Relaxed surfaces of Sr6Ca2Co5Fe3O24 (P2)

Miller indices refer to the conventional cell with roughly a = 7.7 Å, b = 7.7 Å, c = 7.8 Å, beta = 90.0°. A slab's termination, or an adsorbate's site, needn't be the most stable one. Unless it was free, the lattice is the bulk crystal's, which may come from another functional.

A (011) slab (4 Ca, 10 Co, 6 Fe, 48 O and 12 Sr atoms, net moment 50.2 μB), relaxed in r2SCAN with the first 32 atoms held:
80
Lattice="7.5795 0 0 0.0022 10.7444 0 0 0 26.1928" pbc="T T F"
O 5.644 4.259 11.725
O 5.626 9.597 11.683
Sr 1.894 1.465 11.767
Sr 5.684 1.467 11.765
Fe 3.789 4.146 11.787
Co 7.578 4.147 11.788
Sr 1.893 6.813 11.79
Ca 5.672 6.78 11.834
Fe 3.79 9.498 11.766
Co 7.58 9.501 11.77
O 1.933 4.086 11.9
O 1.953 9.416 11.866
O 7.577 0.044 13.042
O 3.788 0.124 13.121
O 3.88 2.827 13.121
O 7.494 2.871 13.072
O 3.789 5.499 13.124
O 7.578 5.495 13.12
O 3.95 8.142 13.094
O 7.435 8.095 13.15
O 1.836 1.586 14.415
Ca 1.906 4.224 14.419
O 1.948 6.931 14.369
Co 3.788 1.493 14.475
Co 7.577 1.502 14.483
Sr 5.684 4.18 14.453
Fe 3.789 6.847 14.456
O 5.629 6.761 14.541
Co 7.578 6.849 14.458
Sr 1.893 9.528 14.479
Sr 5.683 9.53 14.477
O 5.739 1.435 14.568
O 7.529 2.867 7.91
O 3.862 5.454 7.973
O 7.567 8.216 8.003
O 3.66 10.576 8.019
O 2.013 1.636 8.925
Fe 3.748 1.184 9.046
O 5.561 1.421 9.005
Co 0.02 1.617 9.027
O 1.963 6.97 8.967
Sr 1.936 4.15 9.108
Co 3.754 6.697 9.106
Co 7.564 6.97 9.145
Sr 5.682 9.473 9.088
Sr 5.701 4.168 9.172
Ca 1.904 9.398 9.22
O 5.682 6.811 9.317
O 0.131 0.09 10.015
O 0.13 5.471 10.22
O 3.741 8.273 10.246
O 3.807 2.915 10.342
O 3.658 0.17 10.534
O 0.002 2.778 10.544
O 3.711 5.542 10.604
O 0.024 8.196 10.596
O 3.689 3.021 15.591
O 0.062 0.063 15.654
O 0.166 5.526 15.683
O 3.783 8.286 15.683
O 3.649 5.645 15.92
O 3.744 0.3 15.956
O 7.536 2.832 16.178
O 7.565 8.217 16.19
Ca 5.686 1.377 16.991
Fe 3.801 3.934 17.103
O 5.575 4.344 17.113
Sr 5.648 6.866 17.143
Sr 1.885 1.5 17.168
Co 7.572 4.333 17.181
Sr 1.889 6.859 17.195
Fe 3.773 9.397 17.155
O 5.574 9.714 17.179
Co 7.565 9.747 17.183
O 1.97 9.63 17.285
O 2.013 4.172 17.374
O 3.971 2.577 18.114
O 7.499 0.285 18.268
O 7.55 5.575 18.317
O 3.816 8.108 18.273

A (011) slab (4 Ca, 10 Co, 6 Fe, 48 O and 12 Sr atoms, net moment 50.9 μB), relaxed in r2SCAN with the first 32 atoms held:
80
Lattice="7.5795 0 0 0.0022 10.7444 0 0 0 26.2453" pbc="T T F"
O 1.836 1.586 11.72
Ca 1.906 4.224 11.724
O 1.948 6.931 11.674
Co 3.788 1.493 11.78
Co 7.577 1.502 11.788
Sr 5.684 4.18 11.758
Fe 3.789 6.847 11.761
O 5.629 6.761 11.846
Co 7.578 6.849 11.763
Sr 1.893 9.528 11.784
Sr 5.683 9.53 11.783
O 5.739 1.435 11.873
O 0.142 5.555 13.024
O 3.695 0.155 13.129
O 3.788 2.839 13.11
O 3.628 5.499 13.072
O 3.789 8.211 13.11
O 7.578 8.209 13.108
O 0.081 0.106 13.173
O 7.577 2.918 13.188
Fe 3.788 4.187 14.443
Co 7.577 4.191 14.447
O 5.624 4.286 14.36
Sr 1.894 6.899 14.444
Sr 5.684 6.901 14.442
O 5.644 9.692 14.402
Sr 1.891 1.502 14.467
Ca 5.67 1.469 14.511
O 1.951 4.105 14.543
Fe 3.789 9.58 14.464
Co 7.578 9.581 14.465
O 1.933 9.52 14.577
O 0.014 2.755 7.937
O 7.53 8.083 7.94
O 3.76 0.268 7.985
O 3.923 5.752 8.059
O 5.59 4.049 9.001
O 2.024 4.134 8.995
O 1.984 9.405 9.049
O 5.589 9.449 8.969
Sr 1.904 1.523 9.125
Sr 5.682 1.475 9.097
Co 7.57 4.014 9.05
Fe 3.829 4.391 9.087
Sr 1.916 6.852 9.055
Co 7.571 9.35 9.051
Fe 3.791 9.731 9.097
Ca 5.704 6.936 9.198
O 7.525 5.547 10.004
O 7.574 0.101 10.094
O 3.826 2.695 10.316
O 3.904 8.024 10.274
O 7.467 8.135 10.529
O 3.791 0.013 10.569
O 0.022 2.969 10.599
O 3.748 5.378 10.592
O 7.465 0.247 15.624
O 7.557 5.507 15.646
O 3.874 8.187 15.618
O 3.963 2.75 15.678
O 3.788 0.05 15.958
O 3.787 5.488 16
O 7.558 8.274 16.02
O 7.505 2.825 16.189
Ca 1.898 9.591 16.965
O 1.986 1.425 17.136
Sr 1.872 4.222 17.143
Co 7.549 6.769 17.129
O 1.902 6.896 17.137
Co 3.75 7.091 17.133
Sr 5.676 9.57 17.138
Co 0.009 1.305 17.179
Fe 3.805 1.688 17.155
Sr 5.657 4.233 17.17
O 5.623 6.899 17.263
O 5.59 1.379 17.352
O 3.667 8.432 18.181
O 0.128 10.729 18.218
O 3.75 2.992 18.252
O 0.007 5.516 18.274

A (100) slab (8 Ca, 20 Co, 12 Fe, 96 O and 24 Sr atoms, net moment 100.7 μB), relaxed in r2SCAN with the first 60 atoms held:
160
Lattice="7.641 0 0 0 15.1074 0 0 0 30.628" pbc="T T F"
O 5.721 5.59 11.734
O 5.721 13.143 11.734
O 1.951 1.973 11.794
O 1.951 9.527 11.794
O 5.691 0.11 13.489
Sr 7.638 1.908 13.546
Sr 7.638 5.648 13.544
Sr 3.819 5.652 13.544
O 5.691 7.664 13.489
Sr 7.638 9.462 13.546
Sr 3.819 13.206 13.544
Sr 7.638 13.202 13.544
Ca 3.812 1.962 13.558
O 5.681 3.657 13.584
O 1.922 3.9 13.6
O 1.914 7.428 13.604
Ca 3.812 9.516 13.558
O 5.681 11.211 13.584
O 1.922 11.454 13.6
O 1.914 14.981 13.604
O 1.958 1.901 15.28
O 5.718 5.656 15.348
O 1.958 9.454 15.28
O 5.718 13.21 15.348
O 0 0.003 15.44
Fe 1.926 0.003 15.44
O 3.823 0.003 15.44
Co 5.715 0.003 15.44
O 0.002 3.78 15.44
Fe 1.921 3.78 15.44
O 3.815 3.78 15.44
Fe 5.718 3.78 15.44
O 0 7.557 15.44
Fe 1.926 7.557 15.44
O 3.823 7.557 15.44
Co 5.715 7.557 15.44
O 0.002 11.334 15.44
Fe 1.921 11.334 15.44
O 3.815 11.334 15.44
Fe 5.718 11.334 15.44
O 5.718 1.904 15.532
O 5.718 9.457 15.532
O 1.958 5.66 15.601
O 1.958 13.213 15.601
O 1.914 0.133 17.276
Sr 3.819 1.908 17.336
Sr 7.638 1.912 17.336
O 1.922 3.66 17.28
O 5.681 3.903 17.296
Ca 3.812 5.598 17.323
Sr 7.638 5.652 17.334
O 1.914 7.686 17.276
Sr 3.819 9.462 17.336
Sr 7.638 9.466 17.336
O 1.922 11.213 17.28
O 5.681 11.457 17.296
Ca 3.812 13.152 17.323
Sr 7.638 13.206 17.334
O 5.691 7.45 17.391
O 5.691 15.003 17.391
O 1.947 1.822 7.648
O 3.98 3.943 7.645
O 1.947 9.376 7.648
O 3.98 11.496 7.645
O 7.448 3.887 7.72
O 3.974 7.371 7.677
O 7.431 7.4 7.728
O 7.448 11.441 7.72
O 3.974 14.925 7.677
O 7.431 14.954 7.728
Fe 1.989 3.748 7.803
O 1.924 5.658 7.783
Fe 2.002 7.503 7.803
Fe 1.989 11.301 7.803
O 1.924 13.212 7.783
Fe 2.002 15.057 7.803
Co 5.717 0.049 7.899
Fe 5.716 3.608 7.904
Co 5.717 7.603 7.899
Fe 5.716 11.162 7.904
O 5.7 1.88 7.965
O 5.7 9.434 7.965
O 5.633 4.061 9.621
O 5.633 11.615 9.621
O 1.943 0.025 9.656
Sr 0.072 1.837 9.685
Sr 3.801 1.825 9.741
O 1.964 3.661 9.66
Sr 0.052 5.627 9.704
Ca 3.757 5.624 9.727
O 5.616 7.169 9.714
O 1.943 7.579 9.656
Sr 0.072 9.391 9.685
Sr 3.801 9.378 9.741
O 1.964 11.215 9.66
Sr 0.052 13.181 9.704
Ca 3.757 13.177 9.727
O 5.616 14.722 9.714
O 5.759 1.788 11.38
O 5.759 9.342 11.38
O 1.966 5.53 11.508
O 1.966 13.084 11.508
O 3.918 3.686 11.63
Co 5.729 3.727 11.618
O 7.555 3.722 11.576
O 0.106 7.507 11.592
O 3.731 7.52 11.624
Co 5.705 7.474 11.621
O 3.918 11.24 11.63
Co 5.729 11.281 11.618
O 7.555 11.276 11.576
Co 5.705 15.028 11.621
O 0.106 15.06 11.592
O 3.731 15.074 11.624
Co 1.94 3.751 11.653
Co 1.925 7.523 11.662
Co 1.94 11.305 11.653
Co 1.925 15.077 11.662
O 1.93 5.684 19.124
O 1.93 13.238 19.124
O 0.038 0.006 19.233
O 5.691 1.934 19.173
O 3.835 3.795 19.213
Co 5.719 3.781 19.215
Co 1.922 7.541 19.217
O 3.784 7.522 19.193
O 0.038 7.56 19.233
O 5.691 9.487 19.173
O 3.835 11.349 19.213
Co 5.719 11.334 19.215
Co 1.922 15.095 19.217
O 3.784 15.076 19.193
O 1.949 1.857 19.272
Co 1.92 3.78 19.304
O 7.615 3.762 19.268
Co 5.722 7.532 19.263
O 1.949 9.41 19.272
Co 1.92 11.333 19.304
O 7.615 11.315 19.268
Co 5.722 15.085 19.263
O 5.744 5.602 19.381
O 5.744 13.156 19.381
Ca 3.781 1.801 20.717
Ca 3.781 9.355 20.717
Sr 0.052 1.85 20.944
Sr 0.052 9.404 20.944
Sr 0.079 5.713 20.975
Sr 3.798 5.689 20.996
Sr 3.798 13.242 20.996
Sr 0.079 13.267 20.975
O 5.682 0.123 21.066
O 1.937 3.793 21.138
O 1.959 7.548 21.138
O 5.682 7.677 21.066
O 1.937 11.347 21.138
O 1.959 15.102 21.138
O 5.621 3.45 21.224
O 5.621 11.004 21.224
O 5.792 4.526 22.124
O 5.792 12.08 22.124

A (21-1) slab (8 Ca, 20 Co, 12 Fe, 96 O and 24 Sr atoms, net moment 101.6 μB), relaxed in r2SCAN with the first 50 atoms held:
160
Lattice="10.7444 0 0 -0.125 13.147 0 0 0 27.7891" pbc="T T F"
O 8.018 2.114 12.201
O 2.703 2.131 12.273
O -0.001 2.184 12.348
O 5.375 2.181 12.35
O -0.064 8.758 12.347
O 5.23 8.822 12.302
O 8.056 8.846 12.388
O 2.536 8.816 12.482
Co 1.369 1.078 13.128
Fe 6.722 1.093 13.117
O 9.291 4.267 13.125
Sr 1.34 4.382 13.115
Sr 6.688 4.364 13.13
Co 6.688 7.644 13.133
Co 1.29 7.665 13.119
Sr 6.652 10.956 13.114
O 9.444 11.013 13.124
O 4.038 11.058 13.115
O 3.962 4.251 13.16
Ca 1.22 10.908 13.164
O -0.003 6.551 13.728
O 5.292 6.464 13.863
O 8.103 6.501 13.94
O 2.65 6.566 13.894
O 2.59 13.138 13.895
O 7.962 13.138 13.895
O 0.031 0.028 13.981
O 5.375 0.115 14.004
Ca 4.099 2.208 14.635
O 6.806 2.225 14.571
Sr 9.404 2.167 14.68
O 1.462 2.251 14.688
Co 4.022 5.458 14.676
Co 9.376 5.472 14.666
O 6.62 8.634 14.685
Sr 3.971 8.742 14.679
Sr 9.365 8.761 14.663
Fe 3.938 12.049 14.664
Fe 9.331 12.032 14.676
O 1.201 8.721 14.76
O 2.582 10.871 15.298
O 5.37 4.369 15.444
O 10.664 4.432 15.399
O -0.06 10.939 15.447
O 5.308 10.942 15.445
O 8.012 10.889 15.37
O 2.746 4.457 15.485
O 7.97 4.427 15.579
O 4.133 6.623 16.221
O 9.472 6.669 16.212
O 9.236 2.121 7.288
O 3.578 2.103 7.397
O 9.399 8.672 7.381
O 4.075 8.842 7.472
Sr 3.974 4.309 8.491
Sr 9.34 4.292 8.476
Sr 9.257 10.947 8.537
Co 4.071 1.029 8.566
Co 9.408 1.049 8.556
O 1.215 4.221 8.625
Fe 3.913 7.646 8.605
Fe 9.287 7.583 8.609
O 1.332 10.841 8.647
O 6.626 10.911 8.572
O 6.615 4.179 8.73
Ca 3.891 10.921 8.731
O 7.955 6.524 8.821
O 2.59 6.53 8.852
O -0.115 13.125 9.016
O 5.46 0.063 9.053
O 10.597 6.542 9.065
O 5.206 6.585 9.055
O 8.098 0.016 9.246
O 2.721 13.012 9.208
Fe 1.289 5.379 9.932
Co 1.243 11.99 9.936
Co 6.609 12.027 9.89
Sr 1.377 2.103 10.031
O 4.207 2.265 9.984
O 9.482 2.288 9.983
Co 6.684 5.411 9.952
O 3.805 8.722 9.985
O 9.196 8.697 9.954
Sr 1.196 8.753 10.13
Sr 6.59 8.822 10.102
Ca 6.682 2.113 10.201
O 2.706 4.382 10.746
O 10.536 10.865 10.735
O 5.167 10.963 10.66
O 8.15 4.415 10.818
O 7.918 10.971 10.824
O 5.31 4.439 10.944
O -0.037 4.505 10.9
O 2.572 10.869 10.931
O 1.377 6.601 11.344
O 6.792 6.617 11.388
O 1.164 13.032 11.442
O 6.509 13.14 11.538
Fe 4.038 3.288 11.6
Fe 9.393 3.29 11.585
Sr 3.957 6.534 11.647
Co 3.915 9.89 11.644
Co 9.309 9.88 11.616
Sr 3.916 13.115 11.591
Sr 9.284 13.112 11.58
Ca 9.403 6.48 11.717
Ca 6.693 6.594 16.052
Sr 1.372 0.006 16.203
Co 1.35 3.239 16.161
Co 6.645 3.238 16.194
Sr 1.328 6.587 16.166
Fe 1.305 9.843 16.193
Co 6.665 9.771 16.165
Sr 6.597 13.141 16.172
O 3.816 13.024 16.342
O 9.228 13.031 16.435
O 5.2 2.114 16.681
O 10.647 2.151 16.882
O 7.985 8.61 16.92
O 7.855 2.159 17.009
O 2.627 8.757 16.965
O 2.559 2.063 17.124
O 5.348 8.713 17.109
O -0.037 8.858 17.066
Sr 9.375 4.372 17.638
Ca 9.33 10.86 17.559
O 1.256 4.274 17.676
Sr 3.956 4.37 17.676
O 6.934 10.871 17.744
O 1.371 10.961 17.73
Co 4.075 1.125 17.841
Fe 3.973 7.707 17.847
Fe 9.345 7.731 17.803
Sr 4.027 10.958 17.807
Co 9.458 1.057 17.896
O 6.522 4.21 17.957
O 5.58 0.095 18.483
O 2.631 6.546 18.516
O 0.216 0.139 18.649
O 7.946 6.478 18.56
O 10.672 6.61 18.663
O 5.311 6.51 18.82
O 2.742 13.118 18.889
O 8.091 13.059 18.924
Ca 1.269 2.231 19.051
O 4.18 2.266 19.107
O 9.412 2.272 19.128
O 9.236 8.881 19.136
Co 6.678 12.057 19.137
Co 1.273 5.465 19.158
Fe 6.659 5.474 19.152
O 3.897 8.783 19.216
Co 1.33 12.134 19.231
Sr 1.252 8.805 19.276
Sr 6.652 8.788 19.265
Sr 6.785 2.154 19.367
O 5.947 11.006 20.195
O 1.37 4.23 20.301
O 1.046 11.009 20.423
O 6.847 4.516 20.476
